Relaxed structures: I41md TaAs(103) on P6/mmm NbB2(10-11)

3 cells of TaAs(103) on 6 of NbB2(10-11), with [33-1] along [2-1-1-3]; the film is strained by +2.5% and −3.6% in the plane and +0.4% along its normal. The learned potential PET-MAD placed the film on the substrate, for up to three pairs of terminations. DFT then relaxed up to 6 Å on each side of the interface, with the rest of the substrate held and the rest of the film rigid, and the same atoms of each slab alone.

The interface (30 As, 72 B, 36 Nb and 30 Ta atoms), relaxed in r2SCAN+rVV10:
168
Lattice="-3.0982 -8.5368 0 9.2947 0 0 0 0 38.4" pbc="T T F"
B 0.002 -6.623 7.128
B 3.1 -6.623 7.128
B 6.198 -6.623 7.128
B 1.551 -2.355 7.128
B 4.649 -2.355 7.128
B 7.747 -2.355 7.128
Nb -1.547 -8.415 7.518
Nb 1.551 -8.415 7.518
Nb 4.649 -8.415 7.518
B -1.548 -5.993 7.534
B 1.55 -5.993 7.534
B 4.648 -5.993 7.534
Nb 0.002 -4.146 7.518
Nb 3.1 -4.146 7.518
Nb 6.199 -4.146 7.518
B 0.001 -1.725 7.534
B 3.099 -1.725 7.534
B 6.197 -1.725 7.534
B -1.548 -4.895 9.156
B 1.55 -4.895 9.156
B 4.648 -4.895 9.156
B 0.001 -0.627 9.156
B 3.099 -0.627 9.156
B 6.197 -0.627 9.156
Nb 0.001 -6.731 9.52
Nb 3.099 -6.731 9.52
Nb 6.198 -6.731 9.52
Nb 1.55 -2.463 9.52
Nb 4.649 -2.463 9.52
Nb 7.747 -2.463 9.52
B 0 -4.322 9.849
B 3.098 -4.322 9.849
B 6.197 -4.322 9.849
B 1.549 -0.053 9.849
B 4.647 -0.053 9.849
B 7.746 -0.053 9.849
B -1.549 -7.458 11.246
B 1.549 -7.458 11.246
B 4.647 -7.458 11.246
B 0 -3.189 11.246
B 3.098 -3.189 11.246
B 6.197 -3.189 11.246
Nb -1.548 -5.045 11.595
Nb 1.55 -5.045 11.595
Nb 4.648 -5.045 11.595
Nb 0.001 -0.776 11.595
Nb 3.099 -0.776 11.595
Nb 6.197 -0.776 11.595
B 0 -6.913 11.945
B 3.098 -6.913 11.945
B 6.196 -6.913 11.945
B 1.549 -2.645 11.945
B 4.647 -2.645 11.945
B 7.746 -2.645 11.945
B 0 -5.789 13.336
B 3.098 -5.789 13.336
B 6.196 -5.789 13.336
B 1.549 -1.52 13.336
B 4.647 -1.52 13.336
B 7.746 -1.52 13.336
Nb -1.555 -7.638 13.669
Nb 1.542 -7.636 13.668
Nb 4.639 -7.632 13.672
Nb -0.002 -3.365 13.674
Nb 3.086 -3.378 13.689
Nb 6.183 -3.364 13.671
B -1.553 -5.22 14.023
B 1.549 -5.214 14.027
B 4.65 -5.219 14.031
B 0.007 -0.964 14.037
B 3.099 -0.958 14.046
B 6.186 -0.954 14.036
B 0.001 -8.36 15.437
B 3.081 -8.373 15.43
B 6.197 -8.355 15.399
B 4.635 -4.093 15.438
B 7.737 -4.091 15.414
B 1.538 -4.085 15.457
Nb -0.004 -5.928 15.726
Nb 3.075 -5.936 15.722
Nb 7.728 -1.686 15.749
Nb 6.205 -5.959 15.766
Nb 1.54 -1.669 15.807
Nb 4.628 -1.684 15.806
B -1.525 -7.781 16.143
B 1.546 -7.812 16.143
B 4.627 -7.805 16.095
B -0.008 -3.522 16.141
B 6.19 -3.532 16.122
B 3.077 -3.52 16.174
B 1.533 -6.67 17.529
B 4.627 -6.674 17.478
B -1.531 -6.639 17.648
B -0.037 -2.365 17.554
B 6.2 -2.438 17.594
Nb 6.193 -8.461 17.714
B 3.114 -2.384 17.677
Nb 4.641 -4.273 17.775
Nb 7.725 -4.254 17.784
Nb 6.221 -0.006 17.843
Nb 0.004 -8.476 17.867
Nb 1.523 -4.231 17.859
B 3.078 -6.194 18.074
B 6.161 -6.068 18.138
B 0.025 -6.07 18.184
B 7.736 -1.875 18.151
B 4.686 -1.906 18.326
B 1.532 -1.735 18.288
As 3.164 -5.375 19.946
As 5.111 -8.304 20.037
As 0.956 -2.701 20.087
Ta 3.489 -2.874 20.292
As 0.466 -7.373 20.355
As 5.657 -1.504 20.41
Ta 5.643 -5.846 20.469
As -1.553 -4.451 20.481
Ta 1.391 -0.268 20.49
Ta 2.948 -7.655 21.217
Ta 0.903 -4.946 21.176
Ta 8.056 -2.012 21.274
As 4.854 -4.162 22.311
As -2.354 -7.068 22.375
As 2.807 -1.37 22.378
Ta 0.127 -7.457 23.026
Ta 7.337 -4.604 23.045
As 2.256 -6.031 23.097
As 0.203 -3.229 23.089
Ta 5.278 -1.732 23.05
As 7.403 -0.322 23.11
Ta 4.78 -6.393 23.729
Ta 2.721 -3.57 23.738
Ta 0.639 -0.742 23.729
As -0.571 -5.79 24.962
As 6.658 -2.944 24.962
As 4.593 -0.098 24.962
Ta 1.923 -6.186 25.645
Ta -0.142 -3.34 25.645
Ta 7.087 -0.495 25.645
As 6.128 -7.614 25.651
As 4.062 -4.768 25.651
As 1.997 -1.923 25.651
Ta -0.66 -8.002 26.32
Ta 6.569 -5.157 26.32
Ta 4.504 -2.311 26.32
As 3.284 -7.39 27.577
As 1.219 -4.544 27.577
As 8.448 -1.699 27.577
As -1.302 -6.306 28.17
As 5.927 -3.461 28.17
As 3.862 -0.615 28.17
Ta 5.816 -7.76 28.251
Ta 3.751 -4.915 28.251
Ta 1.685 -2.069 28.251
Ta 1.211 -6.704 29.142
Ta -0.855 -3.858 29.142
Ta 6.374 -1.013 29.142
As 5.274 -5.994 30.166
As 3.209 -3.148 30.166
As 1.143 -0.303 30.166
Ta -1.576 -6.409 30.614
Ta 5.653 -3.563 30.614
Ta 3.588 -0.717 30.614
Ta 4.984 -8.36 30.946
Ta 2.918 -5.514 30.946
Ta 0.853 -2.668 30.946
As 2.484 -8.001 31.358
As 0.418 -5.156 31.358
As 7.647 -2.31 31.358

The strained slab of I41md TaAs(103) alone (30 As and 30 Ta atoms), relaxed in r2SCAN+rVV10:
60
Lattice="-3.0982 -8.5368 0 9.2947 0 0 0 0 25.6" pbc="T T F"
As 5.181 -8.267 6.966
As 3.116 -5.422 6.966
As 1.05 -2.576 6.966
As 0.402 -7.332 7.586
As 7.631 -4.486 7.586
As 5.566 -1.641 7.586
Ta 5.477 -5.898 7.903
Ta 3.412 -3.052 7.903
Ta 1.346 -0.207 7.903
Ta 2.941 -7.695 8.367
Ta 0.875 -4.849 8.367
Ta 8.105 -2.004 8.367
As -2.366 -7.033 9.68
As 4.863 -4.188 9.68
As 2.797 -1.342 9.68
Ta 0.126 -7.425 10.252
As 2.249 -6.03 10.259
Ta 7.356 -4.579 10.252
As 0.183 -3.184 10.259
Ta 5.29 -1.734 10.252
As 7.412 -0.339 10.259
Ta 4.751 -6.421 10.955
Ta 2.686 -3.575 10.955
Ta 0.62 -0.729 10.955
As -0.575 -5.78 12.172
As 6.655 -2.934 12.172
As 4.589 -0.089 12.172
As 6.124 -7.604 12.861
Ta 1.919 -6.176 12.855
As 4.059 -4.758 12.861
Ta -0.146 -3.331 12.855
As 1.993 -1.913 12.861
Ta 7.083 -0.485 12.855
Ta -0.664 -7.993 13.531
Ta 6.566 -5.147 13.531
Ta 4.5 -2.301 13.531
As 3.28 -7.38 14.787
As 1.215 -4.535 14.787
As 8.444 -1.689 14.787
As -1.306 -6.297 15.381
As 5.923 -3.451 15.381
As 3.858 -0.606 15.381
Ta 5.812 -7.751 15.462
Ta 3.747 -4.905 15.462
Ta 1.681 -2.059 15.462
Ta 1.207 -6.694 16.352
Ta -0.859 -3.849 16.352
Ta 6.371 -1.003 16.352
As 5.271 -5.984 17.376
As 3.205 -3.139 17.376
As 1.14 -0.293 17.376
Ta -1.58 -6.399 17.824
Ta 5.649 -3.553 17.824
Ta 3.584 -0.708 17.824
Ta 4.98 -8.35 18.157
Ta 2.914 -5.504 18.157
Ta 0.849 -2.659 18.157
As 2.48 -7.991 18.568
As 0.414 -5.146 18.568
As 7.644 -2.3 18.568
